Relaxed crystal structures

LuMoO4 (I41/a), relaxed in r2SCAN:
{"group": "I4_1/a", "origin": 2, "cell": {"a": 5.121, "c": 10.886}, "sites": [["Lu", "4a", 0, 0.25, 0.125], ["Mo", "4b", 0, 0.25, 0.625], ["O", "16f", 0.1768, 0.9908, 0.7091]]}
